Relaxed surfaces of LaCd9Au2 (I41/amd)

Miller indices refer to the conventional cell with roughly a = 11.6 Å, c = 7.5 Å. A slab's termination, or an adsorbate's site, needn't be the most stable one. Unless it was free, the lattice is the bulk crystal's, which may come from another functional.

A (210) slab with H added as an adsorbate (16 Au, 72 Cd, 1 H and 8 La atoms), relaxed in RPBE with the first 48 atoms held:
97
Lattice="7.7135 0 0 0 27.019 0 0 0 26.2905" pbc="T T F"
Au 6.8 3.563 6.835
Au 4.77 17.072 6.835
Cd 3.077 11.184 7.212
Cd 0.78 24.693 7.212
Cd 5.079 1.321 7.342
Cd 6.491 14.831 7.342
Cd 1.206 5.346 7.525
Cd 2.459 8.067 7.523
Cd 2.651 18.856 7.525
Cd 1.397 21.577 7.523
Cd 0.324 0.564 7.615
Cd 3.533 14.074 7.615
Cd 2.463 2.681 7.934
Cd 5.196 9.096 7.862
Cd 0.303 10.25 7.851
Cd 1.393 16.19 7.934
Cd 6.374 22.606 7.862
Cd 3.553 23.759 7.851
Au 5.699 12.017 8.099
Au 5.871 25.526 8.099
La 4.836 5.442 8.173
La 6.734 18.952 8.173
Au 7.418 7.548 8.694
Au 4.152 21.058 8.694
Cd 0.737 13.101 8.885
Cd 3.119 26.61 8.885
Cd 7.167 2.963 9.582
Cd 4.403 16.472 9.582
Cd 2.502 6.912 10.303
Cd 1.355 20.421 10.303
Cd 6.358 0.108 10.4
Cd 5.212 13.618 10.4
Cd 4.43 2.479 10.515
Cd 7.14 15.989 10.515
Au 1.928 4.053 10.623
La 2.893 10.808 10.623
Cd 6.749 10.808 10.623
Au 1.928 17.562 10.623
La 0.964 24.317 10.623
Cd 4.821 24.317 10.623
Cd 7.14 5.626 10.731
Cd 4.43 19.136 10.731
Cd 5.212 7.997 10.845
Cd 6.358 21.507 10.845
Cd 1.355 1.194 10.943
Cd 2.502 14.703 10.943
Cd 4.43 5.084 11.817
Cd 7.14 18.593 11.817
Cd 0.526 8.449 11.787
Cd 3.336 21.976 11.761
Au 0.027 13.448 11.913
Au 3.815 26.902 11.888
La 6.823 2.782 13.045
Cd 5.344 12.195 13.122
La 4.742 16.269 13.056
Cd 2.414 19.113 13.124
Cd 6.338 25.588 13.073
Cd 2.959 2.761 13.215
Cd 1.475 5.6 13.199
Cd 3.313 8.222 13.188
Cd 0.877 16.285 13.22
Cd 0.602 21.941 13.224
Au 6.029 9.321 13.446
Cd 0.663 11.046 13.444
Cd 2.611 13.294 13.423
Au 5.498 22.806 13.517
Cd 3.104 24.52 13.46
Cd 1.267 26.85 13.492
Cd 6.217 6.358 13.718
Cd 5.348 19.855 13.687
Cd 4.55 0.668 14.734
Cd 7.106 14.212 14.904
Cd 3.343 10.622 14.989
Au 0.731 19.79 15.333
Au 1.165 2.11 15.356
Au 2.595 15.455 15.365
Au 3.24 6.378 15.458
La 0.691 8.288 15.489
Cd 0.817 24.32 15.489
La 3.27 21.78 15.621
Cd 5.075 24.737 15.93
Cd 6.459 11.11 16.14
Cd 4.365 13.278 16.12
Cd 3.039 18.274 16.13
Cd 6.84 21.989 16.06
Cd 7.137 26.884 16.125
Cd 3.631 3.532 16.192
Cd 0.904 4.883 16.245
Cd 0.242 17.032 16.234
Cd 4.998 8.515 16.262
Cd 1.4 12.536 16.4
Cd 5.155 16.147 16.631
Cd 6.404 2.735 16.7
Cd 5.86 5.729 16.713
Cd 5.785 19.226 16.672
Cd 2.486 26.886 16.748
H 4.141 23.47 16.993

A (210) slab with CO added as an adsorbate (16 Au, 1 C, 72 Cd, 8 La and 1 O atoms), relaxed in RPBE with the first 48 atoms held:
98
Lattice="7.7135 0 0 0 27.019 0 0 0 26.2905" pbc="T T F"
Au 6.8 3.563 6.835
Au 4.77 17.072 6.835
Cd 3.077 11.184 7.212
Cd 0.78 24.693 7.212
Cd 5.079 1.321 7.342
Cd 6.491 14.831 7.342
Cd 1.206 5.346 7.525
Cd 2.459 8.067 7.523
Cd 2.651 18.856 7.525
Cd 1.397 21.577 7.523
Cd 0.324 0.564 7.615
Cd 3.533 14.074 7.615
Cd 2.463 2.681 7.934
Cd 5.196 9.096 7.862
Cd 0.303 10.25 7.851
Cd 1.393 16.19 7.934
Cd 6.374 22.606 7.862
Cd 3.553 23.759 7.851
Au 5.699 12.017 8.099
Au 5.871 25.526 8.099
La 4.836 5.442 8.173
La 6.734 18.952 8.173
Au 7.418 7.548 8.694
Au 4.152 21.058 8.694
Cd 0.737 13.101 8.885
Cd 3.119 26.61 8.885
Cd 7.167 2.963 9.582
Cd 4.403 16.472 9.582
Cd 2.502 6.912 10.303
Cd 1.355 20.421 10.303
Cd 6.358 0.108 10.4
Cd 5.212 13.618 10.4
Cd 4.43 2.479 10.515
Cd 7.14 15.989 10.515
Au 1.928 4.053 10.623
La 2.893 10.808 10.623
Cd 6.749 10.808 10.623
Au 1.928 17.562 10.623
La 0.964 24.317 10.623
Cd 4.821 24.317 10.623
Cd 7.14 5.626 10.731
Cd 4.43 19.136 10.731
Cd 5.212 7.997 10.845
Cd 6.358 21.507 10.845
Cd 1.355 1.194 10.943
Cd 2.502 14.703 10.943
Cd 4.43 5.084 11.817
Cd 7.14 18.593 11.817
Cd 0.519 8.456 11.771
Cd 3.331 21.962 11.781
Au 0.049 13.406 11.892
Au 3.822 26.937 11.9
La 6.861 2.79 13.09
Cd 5.351 12.242 13.124
La 4.713 16.278 13.079
Cd 6.229 25.715 13.124
Cd 2.973 2.774 13.195
Cd 1.471 5.619 13.165
Cd 3.294 8.271 13.179
Cd 0.881 16.28 13.198
Cd 2.37 19.128 13.177
Cd 0.536 21.755 13.193
Au 6.014 9.377 13.409
Cd 2.602 13.291 13.425
Cd 3.178 24.54 13.449
Cd 1.248 26.798 13.417
Cd 0.702 11.001 13.461
Au 5.535 22.842 13.458
Cd 6.232 6.426 13.664
Cd 5.348 19.884 13.695
Cd 4.506 0.693 14.886
Cd 7.089 14.215 14.893
Cd 3.382 10.622 15.029
Cd 0.505 24.12 15.026
Au 3.359 6.312 15.333
Au 1.412 1.889 15.414
Au 2.498 15.434 15.395
Au 0.561 19.879 15.434
La 3.145 21.756 15.493
La 0.723 8.226 15.622
Cd 3.839 3.52 16.1
Cd 6.476 11.096 16.083
Cd 4.368 13.293 16.101
Cd 0.077 17.057 16.12
Cd 5.114 24.609 16.107
Cd 7.231 26.785 16.117
Cd 1.078 4.741 16.152
Cd 5.041 8.466 16.225
Cd 2.848 18.28 16.164
Cd 6.535 21.996 16.284
Cd 1.396 12.543 16.384
Cd 2.482 26.054 16.386
Cd 6.027 5.669 16.613
Cd 6.615 2.638 16.659
Cd 5.01 16.172 16.661
Cd 5.593 19.205 16.675
C 0.178 8.253 18.212
O 0.024 8.298 19.357

A (210) slab (16 Au, 72 Cd and 8 La atoms), relaxed in RPBE with the first 48 atoms held:
96
Lattice="7.7135 0 0 0 27.019 0 0 0 26.2905" pbc="T T F"
Au 6.8 3.563 6.835
Au 4.77 17.072 6.835
Cd 3.077 11.184 7.212
Cd 0.78 24.693 7.212
Cd 5.079 1.321 7.342
Cd 6.491 14.831 7.342
Cd 1.206 5.346 7.525
Cd 2.459 8.067 7.523
Cd 2.651 18.856 7.525
Cd 1.397 21.577 7.523
Cd 0.324 0.564 7.615
Cd 3.533 14.074 7.615
Cd 2.463 2.681 7.934
Cd 5.196 9.096 7.862
Cd 0.303 10.25 7.851
Cd 1.393 16.19 7.934
Cd 6.374 22.606 7.862
Cd 3.553 23.759 7.851
Au 5.699 12.017 8.099
Au 5.871 25.526 8.099
La 4.836 5.442 8.173
La 6.734 18.952 8.173
Au 7.418 7.548 8.694
Au 4.152 21.058 8.694
Cd 0.737 13.101 8.885
Cd 3.119 26.61 8.885
Cd 7.167 2.963 9.582
Cd 4.403 16.472 9.582
Cd 2.502 6.912 10.303
Cd 1.355 20.421 10.303
Cd 6.358 0.108 10.4
Cd 5.212 13.618 10.4
Cd 4.43 2.479 10.515
Cd 7.14 15.989 10.515
Au 1.928 4.053 10.623
La 2.893 10.808 10.623
Cd 6.749 10.808 10.623
Au 1.928 17.562 10.623
La 0.964 24.317 10.623
Cd 4.821 24.317 10.623
Cd 7.14 5.626 10.731
Cd 4.43 19.136 10.731
Cd 5.212 7.997 10.845
Cd 6.358 21.507 10.845
Cd 1.355 1.194 10.943
Cd 2.502 14.703 10.943
Cd 4.43 5.084 11.817
Cd 7.14 18.593 11.817
Cd 0.529 8.454 11.786
Cd 3.329 21.964 11.783
Au 0.032 13.427 11.902
Au 3.822 26.937 11.903
La 6.864 2.792 13.07
Cd 5.339 12.19 13.118
La 4.712 16.291 13.073
Cd 6.229 25.698 13.121
Cd 2.971 2.78 13.206
Cd 1.489 5.623 13.173
Cd 3.325 8.227 13.199
Cd 0.879 16.284 13.201
Cd 2.371 19.128 13.174
Cd 0.534 21.753 13.193
Cd 2.608 13.287 13.417
Cd 1.245 26.796 13.417
Au 6.037 9.324 13.466
Cd 0.676 11.029 13.455
Au 5.529 22.834 13.468
Cd 3.177 24.538 13.455
Cd 6.23 6.368 13.697
Cd 5.346 19.88 13.697
Cd 4.501 0.703 14.873
Cd 7.072 14.205 14.878
Cd 3.351 10.601 15.022
Cd 0.509 24.113 15.038
Au 1.355 1.91 15.396
Au 2.498 15.426 15.391
Au 0.56 19.866 15.43
Au 3.279 6.355 15.451
La 0.71 8.239 15.497
La 3.142 21.745 15.495
Cd 0.983 4.757 16.144
Cd 6.455 11.088 16.111
Cd 4.351 13.278 16.098
Cd 0.084 17.042 16.131
Cd 5.105 24.599 16.117
Cd 7.213 26.784 16.104
Cd 3.75 3.528 16.153
Cd 2.851 18.27 16.159
Cd 5.025 8.475 16.285
Cd 6.538 21.987 16.287
Cd 1.379 12.544 16.384
Cd 2.477 26.073 16.386
Cd 6.542 2.642 16.641
Cd 5.954 5.676 16.672
Cd 5.014 16.155 16.654
Cd 5.598 19.192 16.674
